Relaxed structures from a DFT study of Al(acac) adsorbed on Ru(0001)

They can include metastable forms and reference structures, such as a clean host or a free molecule. Learned potentials proposed many of the starting structures, and made any amorphous part.

A slab (AlC5H7O2Ru64), relaxed in rev-vdW-DF2 with the first 32 atoms held:
79
Lattice="10.8425 0 0 -5.4212 9.3898 0 0 0 27.5" pbc="T T F"
Ru 0 1.565 6
Ru 2.711 1.565 6
Ru 5.421 1.565 6
Ru 8.132 1.565 6
Ru -1.355 3.912 6
Ru 1.355 3.912 6
Ru 4.066 3.912 6
Ru 6.777 3.912 6
Ru -2.711 6.26 6
Ru 0 6.26 6
Ru 2.711 6.26 6
Ru 5.421 6.26 6
Ru -4.066 8.607 6
Ru -1.355 8.607 6
Ru 1.355 8.607 6
Ru 4.066 8.607 6
Ru 1.355 0.783 8.138
Ru 4.066 0.783 8.138
Ru 6.777 0.783 8.138
Ru 9.487 0.783 8.138
Ru 0 3.13 8.138
Ru 2.711 3.13 8.138
Ru 5.421 3.13 8.138
Ru 8.132 3.13 8.138
Ru -1.355 5.477 8.138
Ru 1.355 5.477 8.138
Ru 4.066 5.477 8.138
Ru 6.777 5.477 8.138
Ru -2.711 7.825 8.138
Ru 0 7.825 8.138
Ru 2.711 7.825 8.138
Ru 5.421 7.825 8.138
Ru 0.003 1.566 10.279
Ru 2.709 1.562 10.252
Ru 5.432 1.562 10.258
Ru 8.142 1.563 10.276
Ru -1.347 3.904 10.278
Ru 1.362 3.909 10.269
Ru 4.072 3.909 10.269
Ru 6.785 3.908 10.269
Ru -2.703 6.25 10.252
Ru 0.002 6.252 10.263
Ru 2.716 6.257 10.267
Ru 5.429 6.257 10.268
Ru -4.064 8.609 10.251
Ru -1.353 8.603 10.283
Ru 1.365 8.608 10.267
Ru 4.071 8.604 10.271
Ru 1.358 0.779 12.337
Ru 4.087 0.828 12.335
Ru 6.779 0.785 12.339
Ru 9.491 0.777 12.337
Ru 0.01 3.133 12.338
Ru 2.716 3.122 12.331
Ru 5.423 3.125 12.332
Ru 8.134 3.129 12.336
Ru -1.354 5.472 12.335
Ru 1.356 5.481 12.33
Ru 4.066 5.478 12.331
Ru 6.781 5.478 12.333
Ru 0.039 7.815 12.342
Ru 2.713 7.823 12.332
Ru 5.428 7.825 12.334
Ru -2.741 7.799 12.364
Al -1.598 8.613 14.399
O -0.302 7.839 15.439
H 2.408 7.839 15.454
O 3.483 0.557 15.604
H 4.183 3.166 15.793
C 0.544 8.572 16.108
C 4.457 1.129 16.252
C 1.85 7.924 16.408
C 5.695 0.508 16.474
C 4.19 2.527 16.696
H 1.69 6.897 16.766
H 6.464 1.065 17.006
H 3.187 2.597 17.14
H 2.454 8.495 17.122
H 4.949 2.902 17.392

A slab (AlC5H7O2Ru64), relaxed in rev-vdW-DF2 with the first 32 atoms held:
79
Lattice="10.8425 0 0 -5.4212 9.3898 0 0 0 27.5" pbc="T T F"
Ru 0 1.565 6
Ru 2.711 1.565 6
Ru 5.421 1.565 6
Ru 8.132 1.565 6
Ru -1.355 3.912 6
Ru 1.355 3.912 6
Ru 4.066 3.912 6
Ru 6.777 3.912 6
Ru -2.711 6.26 6
Ru 0 6.26 6
Ru 2.711 6.26 6
Ru 5.421 6.26 6
Ru -4.066 8.607 6
Ru -1.355 8.607 6
Ru 1.355 8.607 6
Ru 4.066 8.607 6
Ru 1.355 0.783 8.138
Ru 4.066 0.783 8.138
Ru 6.777 0.783 8.138
Ru 9.487 0.783 8.138
Ru 0 3.13 8.138
Ru 2.711 3.13 8.138
Ru 5.421 3.13 8.138
Ru 8.132 3.13 8.138
Ru -1.355 5.477 8.138
Ru 1.355 5.477 8.138
Ru 4.066 5.477 8.138
Ru 6.777 5.477 8.138
Ru -2.711 7.825 8.138
Ru 0 7.825 8.138
Ru 2.711 7.825 8.138
Ru 5.421 7.825 8.138
Ru 1.387 3.928 10.236
Ru 0.012 1.53 10.251
Ru 8.132 1.549 10.26
Ru 2.701 1.551 10.272
Ru 5.427 1.562 10.278
Ru -1.358 3.919 10.281
Ru 4.087 3.908 10.276
Ru 6.792 3.914 10.283
Ru 5.429 6.249 10.285
Ru -2.708 6.253 10.264
Ru 0.004 6.255 10.26
Ru 2.719 6.261 10.274
Ru -4.058 8.612 10.257
Ru -1.353 8.6 10.264
Ru 1.36 8.601 10.268
Ru 4.077 8.604 10.267
Ru 4.057 0.767 12.328
Ru 6.722 0.757 12.325
Ru 0.103 3.134 12.255
Ru 5.425 3.135 12.33
Ru 2.757 3.155 12.312
Ru 1.38 5.504 12.319
Ru 4.073 5.481 12.333
Ru 6.774 5.484 12.339
Ru -2.71 7.835 12.332
Ru -0.011 7.817 12.331
Ru 2.709 7.798 12.32
Ru 5.428 7.796 12.322
Ru 9.449 0.733 12.43
Ru 8.096 3.087 12.364
Ru -1.358 5.522 12.397
Ru 1.339 0.839 12.45
C 0.655 1.573 14.448
O 0.415 2.986 14.38
Al -1.106 4.021 14.355
C 10.246 0.802 14.53
C 8.898 1.286 14.537
O 8.56 2.647 14.557
H 6.826 0.667 14.775
H 4.945 9.178 14.927
C 7.826 0.473 15.216
H 2.607 8.784 15.153
H 2.625 1.827 15.301
H 1.932 0.201 15.53
C 1.697 1.274 15.506
H 7.761 0.773 16.279
H 1.317 1.578 16.501

A slab (AlC5H7O2Ru64), relaxed in rev-vdW-DF2 with the first 32 atoms held:
79
Lattice="10.8425 0 0 -5.4212 9.3898 0 0 0 27.5" pbc="T T F"
Ru 0 1.565 6
Ru 2.711 1.565 6
Ru 5.421 1.565 6
Ru 8.132 1.565 6
Ru -1.355 3.912 6
Ru 1.355 3.912 6
Ru 4.066 3.912 6
Ru 6.777 3.912 6
Ru -2.711 6.26 6
Ru 0 6.26 6
Ru 2.711 6.26 6
Ru 5.421 6.26 6
Ru -4.066 8.607 6
Ru -1.355 8.607 6
Ru 1.355 8.607 6
Ru 4.066 8.607 6
Ru 1.355 0.783 8.138
Ru 4.066 0.783 8.138
Ru 6.777 0.783 8.138
Ru 9.487 0.783 8.138
Ru 0 3.13 8.138
Ru 2.711 3.13 8.138
Ru 5.421 3.13 8.138
Ru 8.132 3.13 8.138
Ru -1.355 5.477 8.138
Ru 1.355 5.477 8.138
Ru 4.066 5.477 8.138
Ru 6.777 5.477 8.138
Ru -2.711 7.825 8.138
Ru 0 7.825 8.138
Ru 2.711 7.825 8.138
Ru 5.421 7.825 8.138
Ru -2.702 6.263 10.248
Ru 2.714 6.261 10.246
Ru 0.005 1.559 10.264
Ru 2.713 1.559 10.272
Ru 5.428 1.556 10.275
Ru 8.143 1.556 10.274
Ru -1.349 3.911 10.266
Ru 1.362 3.91 10.264
Ru 4.08 3.902 10.253
Ru 6.773 3.904 10.251
Ru 0.008 6.257 10.271
Ru 5.427 6.257 10.284
Ru -4.057 8.603 10.277
Ru -1.348 8.605 10.275
Ru 1.361 8.606 10.278
Ru 4.07 8.605 10.276
Ru 1.372 0.799 12.329
Ru 4.063 0.78 12.336
Ru 6.787 0.782 12.336
Ru 9.477 0.796 12.328
Ru 0.002 3.13 12.327
Ru 2.714 3.134 12.33
Ru 5.426 3.128 12.344
Ru 8.135 3.134 12.331
Ru 4 5.447 12.346
Ru 6.85 5.446 12.341
Ru -1.361 5.474 12.332
Ru 1.366 5.474 12.332
Ru -2.687 7.825 12.329
Ru 0.003 7.818 12.333
Ru 2.7 7.825 12.33
Ru 5.426 7.867 12.39
Al 5.42 5.753 14.354
O 5.453 7.589 14.712
H 1.196 0.57 15.136
H 10.29 0.719 15.28
C 0.336 0.295 15.782
C 5.648 8.208 15.84
O 5.506 5.299 16.105
H 0.463 0.746 16.774
C 5.76 7.483 17.038
C 5.682 6.091 17.126
H 5.914 8.045 17.957
H 6.669 4.713 18.412
C 5.803 5.392 18.443
H 4.914 4.765 18.605
H 5.917 6.093 19.277

A slab (AlC5H7O2Ru64), relaxed in rev-vdW-DF2 with the first 32 atoms held:
79
Lattice="10.8425 0 0 -5.4212 9.3898 0 0 0 27.5" pbc="T T F"
Ru 0 1.565 6
Ru 2.711 1.565 6
Ru 5.421 1.565 6
Ru 8.132 1.565 6
Ru -1.355 3.912 6
Ru 1.355 3.912 6
Ru 4.066 3.912 6
Ru 6.777 3.912 6
Ru -2.711 6.26 6
Ru 0 6.26 6
Ru 2.711 6.26 6
Ru 5.421 6.26 6
Ru -4.066 8.607 6
Ru -1.355 8.607 6
Ru 1.355 8.607 6
Ru 4.066 8.607 6
Ru 1.355 0.783 8.138
Ru 4.066 0.783 8.138
Ru 6.777 0.783 8.138
Ru 9.487 0.783 8.138
Ru 0 3.13 8.138
Ru 2.711 3.13 8.138
Ru 5.421 3.13 8.138
Ru 8.132 3.13 8.138
Ru -1.355 5.477 8.138
Ru 1.355 5.477 8.138
Ru 4.066 5.477 8.138
Ru 6.777 5.477 8.138
Ru -2.711 7.825 8.138
Ru 0 7.825 8.138
Ru 2.711 7.825 8.138
Ru 5.421 7.825 8.138
Ru -1.337 8.605 10.248
Ru 0.012 1.561 10.267
Ru 2.713 1.557 10.267
Ru 5.434 1.555 10.283
Ru 8.148 1.561 10.265
Ru -1.349 3.916 10.265
Ru 1.372 3.916 10.265
Ru 4.075 3.91 10.267
Ru 6.784 3.902 10.255
Ru -2.704 6.25 10.284
Ru 0.011 6.254 10.271
Ru 2.73 6.261 10.29
Ru 5.422 6.251 10.269
Ru -4.049 8.61 10.27
Ru 1.373 8.597 10.274
Ru 4.052 8.607 10.253
Ru 1.368 0.814 12.33
Ru 4.064 0.77 12.32
Ru 6.774 0.802 12.318
Ru 9.493 0.839 12.309
Ru 0.003 3.137 12.324
Ru 2.686 3.107 12.319
Ru 5.428 3.079 12.315
Ru 8.149 3.115 12.316
Ru 1.319 5.45 12.327
Ru 6.795 5.426 12.339
Ru -1.323 5.469 12.338
Ru -0.021 7.819 12.32
Ru 5.402 7.905 12.294
Ru 4.078 5.407 12.446
Ru -2.676 7.842 12.376
Ru 2.709 7.831 12.486
H 2.029 8.511 14.059
Al -3.966 7.225 14.366
C 3.946 7.261 14.458
O 5.159 7.92 14.494
C 5.086 4.978 14.554
O 6.38 5.476 14.559
C 3.938 5.821 14.605
H 5.675 2.878 14.673
C 2.772 8.049 14.897
H 3.022 5.38 15.007
H 3.997 3.219 15.205
C 5.021 3.614 15.187
H 3.084 8.971 15.405
H 2.066 7.461 15.499
H 5.411 3.691 16.22

A slab (AlC5H7O2Ru64), relaxed in rev-vdW-DF2 with the first 32 atoms held:
79
Lattice="10.8425 0 0 -5.4212 9.3898 0 0 0 27.5" pbc="T T F"
Ru 0 1.565 6
Ru 2.711 1.565 6
Ru 5.421 1.565 6
Ru 8.132 1.565 6
Ru -1.355 3.912 6
Ru 1.355 3.912 6
Ru 4.066 3.912 6
Ru 6.777 3.912 6
Ru -2.711 6.26 6
Ru 0 6.26 6
Ru 2.711 6.26 6
Ru 5.421 6.26 6
Ru -4.066 8.607 6
Ru -1.355 8.607 6
Ru 1.355 8.607 6
Ru 4.066 8.607 6
Ru 1.355 0.783 8.138
Ru 4.066 0.783 8.138
Ru 6.777 0.783 8.138
Ru 9.487 0.783 8.138
Ru 0 3.13 8.138
Ru 2.711 3.13 8.138
Ru 5.421 3.13 8.138
Ru 8.132 3.13 8.138
Ru -1.355 5.477 8.138
Ru 1.355 5.477 8.138
Ru 4.066 5.477 8.138
Ru 6.777 5.477 8.138
Ru -2.711 7.825 8.138
Ru 0 7.825 8.138
Ru 2.711 7.825 8.138
Ru 5.421 7.825 8.138
Ru -0.002 1.562 10.252
Ru 2.722 1.561 10.258
Ru 5.431 1.563 10.276
Ru 8.135 1.566 10.279
Ru -1.349 3.909 10.269
Ru 1.361 3.909 10.268
Ru 4.074 3.908 10.268
Ru 6.785 3.904 10.279
Ru -2.708 6.252 10.263
Ru 0.006 6.257 10.267
Ru 2.718 6.257 10.268
Ru 5.429 6.25 10.252
Ru -4.064 8.603 10.282
Ru -1.346 8.608 10.267
Ru 1.361 8.604 10.271
Ru 4.068 8.609 10.251
Ru 1.376 0.828 12.335
Ru 4.068 0.785 12.339
Ru 6.78 0.777 12.337
Ru 9.49 0.78 12.337
Ru 0.005 3.122 12.331
Ru 2.713 3.126 12.331
Ru 5.423 3.129 12.336
Ru 8.142 3.133 12.338
Ru -1.355 5.481 12.331
Ru 1.356 5.478 12.331
Ru 4.07 5.478 12.333
Ru 6.778 5.472 12.335
Ru -2.671 7.815 12.342
Ru 0.002 7.823 12.333
Ru 2.717 7.825 12.334
Ru 5.391 7.799 12.364
Al -4.307 8.611 14.399
O -3.01 7.846 15.444
H -0.303 7.839 15.456
O 0.772 0.562 15.597
H 1.457 3.173 15.77
C -2.164 8.585 16.106
C 1.746 1.14 16.239
C -0.857 7.939 16.411
C 2.986 0.524 16.461
C 1.475 2.539 16.677
H -1.018 6.918 16.784
H 3.755 1.086 16.987
H 0.474 2.606 17.127
H -0.25 8.52 17.114
H 2.236 2.922 17.366
